Relaxed structures: P-1 Bi4O7(010) on Fd-3m Si(111)

1 cell of Bi4O7(010) on 4 of Si(111), with [100] along [1-21]; the film is strained by −0.3% and −2.3% in the plane and +1.3% along its normal. The learned potential PET-MAD placed the film on the substrate, for up to three pairs of terminations. DFT then relaxed up to 6 Å on each side of the interface, with the rest of the substrate held and the rest of the film rigid, and the same atoms of each slab alone.

The interface (32 Bi, 4 H, 56 O and 64 Si atoms), relaxed in r2SCAN+rVV10:
156
Lattice="0 6.6516 0 -7.6806 0 0 0 0 67.2" pbc="T T F"
H -7.669 0.006 7.315
H -3.829 0.006 7.315
H -5.749 3.332 7.315
H -1.909 3.332 7.315
Si -7.672 0.004 8.809
Si -3.832 0.004 8.809
Si -5.752 3.33 8.809
Si -1.912 3.33 8.809
Si -5.753 1.111 9.565
Si -1.913 1.111 9.565
Si -7.673 4.437 9.565
Si -3.833 4.437 9.565
Si -5.751 1.112 11.914
Si -1.911 1.112 11.914
Si -7.671 4.438 11.914
Si -3.831 4.438 11.914
Si -7.671 2.22 12.694
Si -3.831 2.22 12.694
Si -5.751 5.546 12.694
Si -1.911 5.546 12.694
Si -3.84 2.217 15.041
Si 0 2.217 15.041
Si -5.76 5.543 15.041
Si -1.92 5.543 15.041
Si -3.84 0 15.825
Si 0 0 15.825
Si -5.76 3.326 15.825
Si -1.92 3.326 15.825
Si -3.84 0 18.176
Si 0 0 18.176
Si -5.76 3.326 18.176
Si -1.92 3.326 18.176
Si -5.76 1.109 18.96
Si -1.92 1.109 18.96
Si -3.84 4.434 18.96
Si 0 4.434 18.96
Si -5.76 1.109 21.312
Si -1.92 1.109 21.312
Si -3.84 4.434 21.312
Si 0 4.434 21.312
Si -3.84 2.217 22.096
Si 0 2.217 22.096
Si -5.76 5.543 22.096
Si -1.92 5.543 22.096
Si -3.84 2.217 24.448
Si 0 2.217 24.448
Si -5.76 5.543 24.448
Si -1.92 5.543 24.448
Si -3.84 0 25.231
Si 0 0 25.231
Si -5.76 3.326 25.231
Si -1.92 3.326 25.231
Si -7.658 0.016 27.594
Si -3.848 0.011 27.592
Si -5.759 3.304 27.583
Si -1.916 3.323 27.584
Si -7.667 4.442 28.318
Si -3.848 4.437 28.317
Si -1.914 1.107 28.373
Si -5.748 1.111 28.46
Si -7.656 4.431 30.643
Si -3.85 4.435 30.646
Si -1.887 1.069 30.753
Si -5.733 1.045 30.889
Si -7.674 2.227 31.424
Si -3.783 2.229 31.407
Si -1.913 5.481 31.463
Si -5.756 5.433 31.622
O -1.928 5.287 33.082
O -5.782 5.226 33.236
Bi -1.831 3.288 33.787
Bi -5.91 3.422 34.383
O -0.275 3.861 35.033
O -3.361 3.618 35.107
O -5.608 4.371 36.186
O -7.46 1.342 36.523
O -4.432 1.652 36.904
Bi -1.85 0.38 37.162
Bi -3.862 3.586 37.2
Bi -5.964 0.117 37.281
Bi -7.619 3.529 37.526
O -3.364 5.478 37.706
O -2.009 2.818 37.825
O -0.332 5.654 37.872
O -4.849 3.61 39.076
O -1.859 0.593 39.339
O -6.214 0.637 39.459
O -0.034 3.418 39.758
Bi -2.063 2.469 40.381
Bi -4.092 6.013 40.36
Bi -5.917 2.535 40.591
Bi -0.269 6.076 40.576
O -3.828 1.331 41.294
O -0.45 1.352 41.528
O -5.636 5.198 41.667
O -2.519 5.269 41.68
O -0.252 5.632 43.143
O -1.868 3.017 43.244
O -6.366 3.016 43.441
Bi -4.026 1.838 43.7
Bi -6.011 5.018 43.747
Bi -2.171 5.018 43.744
Bi -0.317 1.548 43.794
O -5.656 0.368 44.053
O -2.473 0.367 44.245
O -4.087 4.397 44.344
O -6.385 4.838 45.827
O -1.821 4.771 45.808
O -3.899 2.034 45.964
O -0.521 2.058 46.192
Bi -6.109 0.852 46.899
Bi -4.079 3.96 46.92
Bi -2.286 0.915 47.115
Bi -0.253 4.026 47.13
O -5.844 2.822 47.833
O -2.466 2.842 48.067
O -7.652 0.038 48.206
O -4.536 0.108 48.219
O -2.269 0.471 49.682
O -3.885 4.508 49.783
O -0.702 4.507 49.98
Bi -6.043 3.329 50.239
Bi -2.333 3.039 50.333
Bi -4.188 6.509 50.283
Bi -0.347 6.509 50.286
O -7.672 1.859 50.593
O -4.49 1.858 50.784
O -6.103 5.888 50.883
O -3.838 6.262 52.347
O -0.721 6.329 52.366
O -5.916 3.525 52.503
O -2.537 3.549 52.731
Bi -0.445 2.343 53.438
Bi -6.096 5.451 53.459
Bi -4.302 2.406 53.654
Bi -2.27 5.517 53.669
O -0.181 4.313 54.372
O -4.491 4.304 54.615
O -6.532 1.524 54.7
O -1.939 1.488 54.759
O -4.263 1.928 56.243
O -5.892 5.955 56.418
O -2.677 5.96 56.505
Bi -6.165 1.296 56.728
Bi -2.371 1.296 56.779
Bi -0.394 4.694 56.998
Bi -4.287 4.463 57.063
O -2.053 3.261 57.193
O -6.479 3.236 57.274
O -0.419 0.814 57.464
O -5.881 0.933 58.902
O -2.609 0.961 58.951
O -4.268 5.017 59.233
O -0.388 5.179 59.166
Bi -0.388 0.481 59.591
Bi -4.257 0.176 60.032

The strained slab of P-1 Bi4O7(010) alone (32 Bi and 56 O atoms), relaxed in r2SCAN+rVV10:
88
Lattice="0 6.6516 0 -7.6806 0 0 0 0 40.32" pbc="T T F"
Bi -1.956 4.639 7.143
Bi -5.827 4.327 7.606
O -5.832 6.281 8.014
O -1.948 6.428 7.984
O -3.594 3.868 8.235
O -0.347 3.898 8.292
O -5.794 4.001 9.726
O -7.392 1.59 9.887
O -4.175 1.564 9.959
Bi -1.917 0.339 10.133
Bi -5.813 0.142 10.182
Bi -3.836 3.518 10.393
Bi -0.053 3.522 10.448
O -3.51 5.501 10.676
O -0.329 5.509 10.78
O -1.95 2.881 10.924
O -4.282 3.326 12.405
O -7.359 3.282 12.466
O -1.716 0.509 12.563
O -6.02 0.514 12.784
Bi -1.911 2.405 13.524
Bi -3.94 5.949 13.504
Bi -5.765 2.472 13.734
Bi -0.117 6.012 13.72
O -3.676 1.268 14.437
O -0.298 1.288 14.671
O -5.484 5.135 14.81
O -2.367 5.205 14.823
O -0.1 5.568 16.286
O -1.716 2.953 16.387
O -6.214 2.952 16.584
Bi -3.874 1.774 16.843
Bi -0.165 1.484 16.937
Bi -5.859 4.954 16.89
Bi -2.019 4.954 16.888
O -5.504 0.304 17.197
O -2.321 0.304 17.388
O -3.935 4.333 17.488
O -1.669 4.707 18.951
O -6.233 4.775 18.97
O -3.747 1.971 19.108
O -0.369 1.995 19.335
Bi -5.957 0.788 20.043
Bi -3.928 3.896 20.064
Bi -2.134 0.851 20.259
Bi -0.102 3.962 20.273
O -5.693 2.759 20.976
O -2.315 2.779 21.21
O -7.501 6.626 21.349
O -4.384 0.045 21.363
O -2.117 0.408 22.825
O -3.733 4.444 22.926
O -0.55 4.443 23.123
Bi -5.891 3.265 23.382
Bi -4.036 6.445 23.427
Bi -0.195 6.445 23.429
Bi -2.182 2.975 23.476
O -7.521 1.795 23.736
O -4.338 1.795 23.927
O -5.952 5.824 24.027
O -3.686 6.198 25.49
O -0.569 6.266 25.509
O -5.764 3.462 25.647
O -2.386 3.486 25.875
Bi -0.293 2.279 26.582
Bi -5.944 5.387 26.603
Bi -4.151 2.342 26.798
Bi -2.118 5.453 26.812
O -0.029 4.25 27.515
O -6.38 1.46 27.843
O -4.339 4.24 27.759
O -1.787 1.425 27.902
O -4.111 1.864 29.386
O -5.74 5.892 29.561
O -2.525 5.896 29.648
Bi -6.013 1.232 29.872
Bi -2.219 1.233 29.922
Bi -0.242 4.63 30.141
Bi -4.135 4.399 30.207
O -1.901 3.197 30.336
O -6.327 3.173 30.418
O -0.267 0.75 30.607
O -5.729 0.869 32.046
O -2.457 0.897 32.094
O -0.236 5.116 32.309
O -4.116 4.953 32.377
Bi -0.236 0.418 32.734
Bi -4.106 0.113 33.175
